Relaxed crystal structures

SrCaLaBiO6 (Pc), relaxed in HSE06:
{"group": "Pc", "cell": {"a": 5.834, "b": 6.052, "c": 10.226, "beta": 124.85}, "sites": [["Sr", "2a", 0, 0.2036, 0], ["Ca", "2a", 0.2639, 0.2451, 0.75], ["La", "2a", 0.5279, 0.3076, 0.497], ["Bi", "2a", 0.7635, 0.2473, 0.2505], ["O", "2a", 0.1209, 0.2051, 0.4848], ["O", "2a", 0.4269, 0.3026, 0.0148], ["O", "2a", 0.5289, 0.0668, 0.3087], ["O", "2a", 0.6337, 0.4762, 0.8163], ["O", "2a", 0.8711, 0.0447, 0.6866], ["O", "2a", 0.9957, 0.4442, 0.2001]]}

Ba2LaBiO6 (C2/m), relaxed in HSE06:
{"group": "I2/m", "cell": {"a": 6.239, "b": 6.188, "c": 8.739, "beta": 89.27}, "sites": [["Ba", "4i", 0.5093, 0, 0.2526], ["Bi", "2a", 0, 0, 0], ["La", "2c", 0, 0, 0.5], ["O", "4i", 0.0784, 0, 0.233], ["O", "8j", 0.2324, 0.2379, 0.9562]]}

SrBi2O6 (P-31m), relaxed in HSE06:
{"group": "P-31m", "cell": {"a": 5.541, "c": 5.393}, "sites": [["Sr", "1a", 0, 0, 0], ["Bi", "2d", "1/3", "2/3", 0.5], ["O", "6k", 0.3714, 0, 0.2868]]}

Bi2Mg4O9 (P-3c1), relaxed in HSE06:
{"group": "P-3c1", "cell": {"a": 5.275, "c": 14.204}, "sites": [["Bi", "4c", 0, 0, 0.1411], ["Mg", "4d", "1/3", "2/3", 0.0167], ["Mg", "4d", "1/3", "2/3", 0.3123], ["O", "6f", 0.2939, 0, 0.25], ["O", "12g", 0.0297, 0.3669, 0.9161]]}

BiScO4 (P2/c), relaxed in HSE06:
{"group": "P2/c", "cell": {"a": 4.883, "b": 5.79, "c": 5.306, "beta": 91.42}, "sites": [["Bi", "2e", 0, 0.1729, 0.25], ["Sc", "2f", 0.5, 0.663, 0.25], ["O", "4g", 0.2262, 0.1067, 0.9256], ["O", "4g", 0.2723, 0.3931, 0.418]]}

Bi2O2(TeO3) (Aem2), relaxed in HSE06:
{"group": "Aem2", "cell": {"a": 11.802, "b": 16.663, "c": 5.539}, "sites": [["Bi", "4c", 0.123, 0.25, 0], ["Bi", "4c", 0.3703, 0.25, 0.4747], ["Bi", "8d", 0.1046, 0.0851, 0.4539], ["Te", "8d", 0.3635, 0.0837, 0.9683], ["O", "4a", 0, 0, 0.2651], ["O", "4c", 0.2084, 0.25, 0.3388], ["O", "8d", 0.024, 0.1583, 0.171], ["O", "8d", 0.2379, 0.0458, 0.1335], ["O", "8d", 0.2915, 0.1586, 0.7718], ["O", "8d", 0.4264, 0.1506, 0.2046]]}

Sr2LaBiO6 (P21/c), relaxed in HSE06:
{"group": "P2_1/n", "cell": {"a": 5.973, "b": 6.158, "c": 8.566, "beta": 90.32}, "sites": [["Sr", "4e", 0.486, 0.0476, 0.2486], ["Bi", "2a", 0, 0, 0], ["La", "2d", 0, 0, 0.5], ["O", "4e", 0.8943, 0.954, 0.2318], ["O", "4e", 0.1829, 0.2802, 0.0614], ["O", "4e", 0.2824, 0.8116, 0.0517]]}
